Relaxed structures: I-43d Sc4C3(110) on F-43m BeSe(110)

1 cell of Sc4C3(110) on 2 of BeSe(110), with [1-11] along [1-1-2]; the film is strained by +1.4% and +1.4% in the plane and −0.5% along its normal. The learned potential PET-MAD placed the film on the substrate, for up to three pairs of terminations. DFT then relaxed up to 6 Å on each side of the interface, with the rest of the substrate held and the rest of the film rigid, and the same atoms of each slab alone.

The interface (20 Be, 27 C, 36 Sc and 20 Se atoms), relaxed in r2SCAN+rVV10:
103
Lattice="3.6455 5.1555 0 -3.6455 5.1555 0 0 0 53.76" pbc="T T F"
Se 0.002 1.208 6.841
Se 0.002 6.363 6.841
Be -1.821 7.365 7.389
Be 1.825 7.365 7.389
Be 0.003 0.011 8.719
Be 0.003 5.167 8.719
Se -1.821 3.871 8.781
Se 1.824 3.871 8.781
Se 0.001 1.28 10.588
Se 0.001 6.436 10.588
Be -1.821 7.729 10.61
Be 1.824 7.729 10.61
Be 0 0 12.409
Se -1.823 3.867 12.409
Se 1.823 3.867 12.409
Be 0 5.155 12.409
Se 0 1.289 14.232
Be -1.823 2.578 14.232
Be 1.823 2.578 14.232
Se 0 6.444 14.232
Be 0 0 16.055
Se -1.823 3.867 16.055
Se 1.823 3.867 16.055
Be 0 5.155 16.055
Se 0 1.289 17.878
Be -1.823 2.578 17.878
Be 1.823 2.578 17.878
Se 0 6.444 17.878
Be -0.012 0.016 19.696
Se -1.829 3.898 19.693
Se 1.829 3.879 19.653
Be 0.014 5.154 19.723
Be -1.78 7.73 21.408
Se -0.02 1.325 21.506
Be 1.761 7.767 21.467
Se 0.006 6.403 21.58
Se 1.967 3.699 23.261
Se -1.993 3.799 23.439
Be 0.077 0.286 23.525
Sc 1.311 6.104 24.141
Be 0.025 3.463 24.427
C -0.183 1.508 24.879
Sc -1.56 6.537 24.997
C 0.17 4.868 25.605
Sc -2.103 3.425 26.359
C -0.639 7.981 26.494
Sc 2.92 5.486 26.747
Sc 0.83 3.108 26.941
Sc -0.176 6.039 27.478
C -2.36 5.24 27.606
C -1.363 2.117 28.056
C 1.198 4.119 28.852
Sc -0.28 8.652 28.884
Sc 0.881 1.372 29.385
Sc -0.985 3.939 29.398
Sc 1.605 6.056 29.897
C -0.586 6.697 30
C -3.303 4.76 30.657
C -0.585 2.826 31.312
Sc 1.587 3.47 31.413
Sc -0.945 5.558 31.915
Sc 0.881 8.135 31.927
Sc -0.237 0.893 32.428
C 1.236 5.405 32.529
C -1.48 7.339 33.184
C -2.409 4.119 33.842
Sc -0.238 3.475 33.944
Sc 0.875 6.539 34.446
Sc 2.7 3.964 34.456
Sc -2.062 6.055 34.956
C -0.586 1.541 35.059
C 0.343 4.76 35.716
C -0.585 7.982 36.371
Sc -2.059 3.47 36.472
Sc 0.88 2.979 36.986
Sc 2.701 5.558 36.973
Sc -0.237 6.048 37.487
C -2.41 5.405 37.587
C -1.48 2.183 38.243
C 1.236 4.119 38.901
Sc -0.238 8.631 39.003
Sc 0.875 1.384 39.505
Sc -0.946 3.963 39.514
Sc 1.584 6.055 40.015
C -0.586 6.697 40.117
C -3.303 4.76 40.775
C -0.585 2.826 41.43
Sc 1.587 3.47 41.53
Sc 0.917 8.127 42.008
Sc -0.982 5.571 42.058
Sc -0.235 0.877 42.505
C 1.215 5.402 42.632
C -1.591 7.325 43.41
C -2.346 4.249 43.765
Sc -0.19 3.483 44.015
Sc -0.794 9.158 44.514
Sc 0.769 6.506 44.574
Sc -2.194 6.004 45.168
C -0.798 1.457 45.377
C 0.115 4.785 45.806
Sc -1.548 3.349 46.479
C -0.041 8.797 46.499
Sc 2.089 5.066 46.951

The strained slab of I-43d Sc4C3(110) alone (27 C and 36 Sc atoms), relaxed in r2SCAN+rVV10:
63
Lattice="3.6455 5.1555 0 -3.6455 5.1555 0 0 0 35.84" pbc="T T F"
Sc 2.045 4.516 6.692
C -0.091 0.786 7.146
Sc -1.588 6.231 7.184
C 0.064 4.757 7.812
C -0.812 8.103 8.267
Sc -2.192 3.559 8.443
Sc 0.742 3.041 9.055
Sc 2.849 5.543 9.124
Sc -0.183 6.089 9.59
C -2.356 5.321 9.859
C 2.05 7.389 10.214
C 1.213 4.141 10.993
Sc -0.237 8.678 11.116
Sc 0.915 1.429 11.625
Sc -0.98 3.991 11.561
Sc 1.576 6.089 12.079
C -0.592 6.734 12.204
C -3.308 4.796 12.861
C -0.59 2.863 13.516
Sc 1.581 3.507 13.617
Sc -0.951 5.595 14.119
Sc 0.875 8.172 14.131
Sc -0.242 0.929 14.632
C 1.23 5.441 14.732
C -1.486 7.376 15.388
C -2.415 4.155 16.046
Sc -0.243 3.512 16.148
Sc 0.869 6.576 16.65
Sc 2.694 4 16.659
Sc -2.067 6.091 17.16
C -0.592 1.578 17.262
C 0.337 4.796 17.92
C -0.59 8.019 18.575
Sc -2.064 3.507 18.676
Sc 0.875 3.016 19.19
Sc 2.695 5.595 19.177
Sc -0.242 6.085 19.691
C -2.416 5.441 19.791
C -1.486 2.22 20.447
C 1.23 4.155 21.105
Sc -0.243 8.668 21.207
Sc 0.869 1.421 21.709
Sc -0.952 4 21.718
Sc 1.578 6.091 22.219
C -0.592 6.734 22.321
C -3.308 4.796 22.979
C -0.59 2.863 23.634
Sc 1.581 3.507 23.734
Sc 0.912 8.164 24.212
Sc -0.987 5.608 24.262
Sc -0.24 0.914 24.709
C 1.21 5.439 24.836
C -1.597 7.362 25.614
C -2.352 4.285 25.969
Sc -0.196 3.52 26.218
Sc 2.846 4.039 26.718
Sc 0.763 6.543 26.778
Sc -2.2 6.041 27.372
C -0.804 1.494 27.581
C 0.11 4.822 28.01
Sc -1.554 3.386 28.683
C -0.047 8.834 28.703
Sc 2.083 5.103 29.155

The interface (20 Be, 27 C, 36 Sc and 20 Se atoms), relaxed in r2SCAN+rVV10:
103
Lattice="3.6455 5.1555 0 -3.6455 5.1555 0 0 0 56" pbc="T T F"
Se 0.002 1.208 7.458
Se 0.002 6.363 7.458
Be -1.821 7.365 8.006
Be 1.825 7.365 8.006
Be 0.003 0.011 9.336
Be 0.003 5.167 9.336
Se -1.821 3.871 9.398
Se 1.824 3.871 9.398
Se 0.001 1.28 11.205
Se 0.001 6.436 11.205
Be -1.821 7.729 11.227
Be 1.824 7.729 11.227
Be 0 0 13.027
Se -1.823 3.867 13.027
Se 1.823 3.867 13.027
Be 0 5.155 13.027
Se 0 1.289 14.849
Be -1.823 2.578 14.849
Be 1.823 2.578 14.849
Se 0 6.444 14.849
Be 0 0 16.672
Se -1.823 3.867 16.672
Se 1.823 3.867 16.672
Be 0 5.155 16.672
Se 0 1.289 18.495
Be -1.823 2.578 18.495
Be 1.823 2.578 18.495
Se 0 6.444 18.495
Se -1.817 3.879 20.264
Se 1.81 3.861 20.35
Be -0.004 10.289 20.271
Be -0.002 5.184 20.356
Be 1.747 7.671 21.993
Se -0.016 1.308 22.1
Se -0.001 6.402 22.215
Be -1.766 7.704 22.185
Be -0.094 9.893 23.346
Se -1.829 3.796 23.801
Se 1.889 3.688 24.229
Be -0.112 4.503 25.125
Sc 0.336 7.219 25.369
Sc -2.79 5.094 26.148
C -0.508 5.494 26.378
C 0.708 8.316 27.103
C -0.015 1.23 27.716
Sc -1.515 7.087 27.883
Sc -0.493 3.872 28.122
Sc 1.429 6.411 28.166
Sc 0.158 9.574 28.912
C 1.617 3.766 29.009
C -1.027 5.659 29.544
C 1.645 7.625 30.142
Sc 0.178 1.898 30.288
Sc 1.27 4.934 30.811
Sc -0.527 7.452 30.809
Sc -1.639 4.401 31.291
C 3.482 5.069 31.409
C 0.765 3.131 32.066
C -0.162 6.354 32.721
Sc 2.009 6.997 32.822
Sc -2.343 6.507 33.337
Sc -0.522 9.085 33.324
Sc 0.186 4.42 33.837
C -1.987 3.776 33.938
C 2.588 5.711 34.594
C 1.659 2.49 35.251
Sc 0.185 7.003 35.353
Sc -0.523 2.335 35.865
Sc -2.348 4.911 35.855
Sc 2.006 4.426 36.365
C -0.164 5.069 36.468
C 0.765 8.287 37.125
C -0.162 1.198 37.78
Sc -1.636 6.997 37.881
Sc -0.522 3.93 38.383
Sc 1.303 6.507 38.395
Sc 0.186 9.575 38.896
C 1.658 3.777 38.996
C -1.058 5.711 39.652
C 1.658 7.646 40.31
Sc 0.185 1.847 40.412
Sc 1.298 4.911 40.914
Sc -0.524 7.491 40.923
Sc -1.639 4.426 41.424
C 3.482 5.069 41.526
C 0.765 3.131 42.184
C -0.162 6.354 42.839
Sc 2.009 6.997 42.94
Sc -2.372 6.489 43.411
Sc -0.541 9.091 43.428
C -1.984 3.834 43.974
Sc 0.207 4.357 43.961
C 2.611 5.721 44.695
C 1.617 2.492 45.237
Sc 0.12 6.974 45.424
Sc -2.245 4.942 45.86
Sc -0.472 2.327 46.242
Sc 2.116 4.311 46.448
C -0.078 5.049 46.633
C 0.78 8.285 47.142
C 3.039 5.877 47.815
Sc 0.936 6.356 48.205
Sc -2.769 4.678 48.588

The strained slab of I-43d Sc4C3(110) alone (27 C and 36 Sc atoms), relaxed in r2SCAN+rVV10:
63
Lattice="3.6455 5.1555 0 -3.6455 5.1555 0 0 0 36" pbc="T T F"
Sc 0.858 6.713 6.525
Sc -2.719 5.028 6.943
C -0.621 5.503 7.316
C 0.722 8.248 7.958
C -0.097 1.19 8.474
Sc -1.539 7.106 8.667
Sc -0.498 3.902 8.894
Sc 1.372 6.426 9.239
Sc 0.115 9.59 9.713
C 1.595 3.759 9.892
C -1.053 5.689 10.412
C 1.641 7.586 11.105
Sc 0.193 1.908 11.165
Sc 1.262 4.914 11.717
Sc -0.549 7.462 11.682
Sc -1.656 4.412 12.148
C 3.47 5.06 12.291
C 0.753 3.123 12.948
C -0.174 6.345 13.603
Sc 1.997 6.989 13.704
Sc -2.355 6.498 14.219
Sc -0.534 9.077 14.206
Sc 0.174 4.411 14.719
C -1.999 3.768 14.82
C 2.576 5.702 15.476
C 1.646 2.482 16.133
Sc 0.173 6.994 16.235
Sc -0.536 2.327 16.747
Sc -2.36 4.902 16.737
Sc 1.994 4.418 17.247
C -0.176 5.06 17.35
C 0.753 8.278 18.007
C -0.174 1.19 18.662
Sc -1.648 6.989 18.763
Sc -0.534 3.921 19.265
Sc 1.291 6.498 19.277
Sc 0.174 9.567 19.778
C 1.646 3.768 19.878
C -1.07 5.702 20.534
C 1.646 7.637 21.192
Sc 0.173 1.838 21.294
Sc 1.286 4.902 21.796
Sc -0.536 7.482 21.805
Sc -1.651 4.418 22.306
C 3.47 5.06 22.408
C 0.753 3.123 23.066
C -0.174 6.345 23.721
Sc 1.997 6.989 23.822
Sc -2.384 6.48 24.293
Sc -0.553 9.083 24.31
Sc 0.195 4.348 24.843
C -1.996 3.825 24.856
C 2.599 5.712 25.577
C 1.605 2.483 26.119
Sc 0.108 6.966 26.306
Sc -2.257 4.933 26.742
Sc -0.484 2.318 27.124
Sc 2.104 4.302 27.33
C -0.09 5.041 27.515
C 0.768 8.277 28.024
C 3.027 5.869 28.697
Sc 0.924 6.347 29.087
Sc -2.781 4.669 29.47
